Relaxed structures: Pnnm PtGe2(010) on Pm-3m Ti3AlN(100)

2 cells of PtGe2(010) on 2 of Ti3AlN(100), with [001] along [011]; the film is strained by +0.9% and −1.1% in the plane and +0.1% along its normal. The learned potential PET-MAD placed the film on the substrate, for up to three pairs of terminations. DFT then relaxed up to 6 Å on each side of the interface, with the rest of the substrate held and the rest of the film rigid, and the same atoms of each slab alone.

The interface (6 Al, 16 Ge, 6 N, 8 Pt and 18 Ti atoms), relaxed in r2SCAN+rVV10:
54
Lattice="4.1096 4.1096 0 -4.1096 4.1096 0 0 0 38.4" pbc="T T F"
N 2.054 2.054 7.69
N 2.054 6.164 7.69
Ti -0.003 2.057 8.023
Ti -2.058 4.109 8.026
Ti 2.051 4.109 8.026
Ti -0.003 6.167 8.023
Al -0.001 0.002 9.882
Ti -2.057 2.058 9.89
Ti 2.052 2.058 9.89
Al -0.001 4.112 9.882
Ti -0.005 2.052 11.938
N 2.051 2.055 11.941
Ti -2.056 4.111 11.938
Ti 2.054 4.111 11.938
Ti -0.005 6.162 11.938
N 2.051 6.165 11.941
Ti 2.052 2.055 13.976
Al 0.005 4.101 13.987
Ti 2.069 6.146 14.005
Al 0.003 8.213 13.992
Ti 0 2.026 16.043
Ti -2.028 4.087 15.987
Ti 2.075 4.106 16.043
Ti 0.019 6.139 15.988
N -2.054 6.16 16.01
N 2.055 6.161 16.108
Al 0.058 4.049 18.022
Ti -2.04 6.144 18.042
Al 0.016 8.199 17.987
Ti 2.186 6.032 18.189
Ge -2.031 4.094 19.887
Ge 0.012 6.137 19.886
Pt 3.706 4.508 20.534
Pt 1.69 2.414 20.672
Ge -0.672 2.732 21.453
Ge 1.371 4.776 21.452
Ge 0.308 7.906 22.901
Ge -1.749 5.853 23.014
Pt -1.407 3.445 23.745
Pt 0.659 5.512 23.745
Ge 0.974 3.13 24.54
Ge 3.063 5.149 24.51
Ge -2.11 4.159 26.032
Ge -0.055 6.214 26.032
Pt 1.675 2.429 26.84
Pt 3.729 4.483 26.84
Ge -0.729 2.78 27.59
Ge 1.326 4.834 27.59
Ge -1.75 5.854 29.194
Ge 0.305 7.909 29.194
Pt -1.394 3.437 29.858
Pt 0.661 5.492 29.858
Ge 0.963 3.14 30.762
Ge 3.018 5.195 30.762

The strained slab of Pnnm PtGe2(010) alone (16 Ge and 8 Pt atoms), relaxed in r2SCAN+rVV10:
24
Lattice="4.1096 4.1096 0 -4.1096 4.1096 0 0 0 24" pbc="T T F"
Ge -2.102 4.151 6.628
Ge -0.047 6.205 6.628
Pt 1.732 2.371 7.477
Pt 3.787 4.426 7.477
Ge -0.683 2.732 8.108
Ge 1.372 4.787 8.108
Ge -1.678 5.781 9.706
Ge 0.377 7.836 9.706
Pt -1.344 3.393 10.452
Pt 0.71 5.448 10.452
Ge 1.043 3.061 11.24
Ge 3.097 5.116 11.24
Ge -2.052 4.102 12.751
Ge 0.003 6.157 12.751
Pt 1.733 2.371 13.559
Pt 3.787 4.426 13.559
Ge -0.671 2.722 14.31
Ge 1.384 4.777 14.31
Ge -1.692 5.797 15.913
Ge 0.363 7.852 15.913
Pt -1.336 3.38 16.577
Pt 0.719 5.435 16.577
Ge 1.021 3.083 17.482
Ge 3.075 5.138 17.482

The interface (6 Al, 16 Ge, 6 N, 8 Pt and 18 Ti atoms), relaxed in r2SCAN+rVV10:
54
Lattice="4.1096 4.1096 0 -4.1096 4.1096 0 0 0 38.4" pbc="T T F"
Al 0.002 0.002 7.743
Ti -2.058 2.057 7.679
Ti 2.052 2.057 7.679
Al 0.002 4.112 7.743
N -2.054 2.055 9.686
Ti -0.001 2.054 9.697
Ti -2.054 4.11 9.699
Ti 2.056 4.11 9.699
N -2.054 6.164 9.686
Ti -0.001 6.164 9.697
Ti -2.053 2.056 11.737
Ti 2.057 2.056 11.737
Al -4.107 4.111 11.757
Al 0.002 4.111 11.757
Ti -0.015 2.226 13.777
Ti -2.23 4.089 13.835
Ti 2.258 4.104 13.801
N 2.039 6.149 13.822
N -2.062 6.152 13.761
Ti -0.004 5.98 13.862
Ti 1.959 2.135 15.795
Al -0.045 4.099 15.819
Ti -1.899 1.943 15.909
Al 0.031 8.146 15.872
Ti 0.065 5.932 17.742
N 2.157 2.213 17.777
Ti -2.253 4.181 17.879
N -1.87 2.105 18.043
Ti 0.23 2.502 18.185
Ti 2.692 4.168 18.297
Ge -0.382 4.412 19.844
Ge 1.574 6.415 19.977
Pt -3.011 4.697 20.492
Pt -0.871 6.732 20.603
Ge 0.851 2.912 21.389
Ge 2.921 4.956 21.445
Ge -2.296 3.998 22.884
Ge -0.236 6.035 22.946
Pt 0.106 3.619 23.694
Pt 2.162 5.692 23.701
Ge 0.448 1.226 24.485
Ge 2.495 3.295 24.49
Ge -0.595 4.337 25.984
Ge 1.46 6.391 25.984
Pt -2.975 4.661 26.792
Pt -0.92 6.715 26.792
Ge 0.786 2.957 27.542
Ge 2.841 5.012 27.542
Ge -2.289 3.977 29.146
Ge -0.235 6.031 29.146
Pt 0.122 3.615 29.809
Pt 2.176 5.669 29.809
Ge 0.423 1.263 30.714
Ge 2.478 3.318 30.714
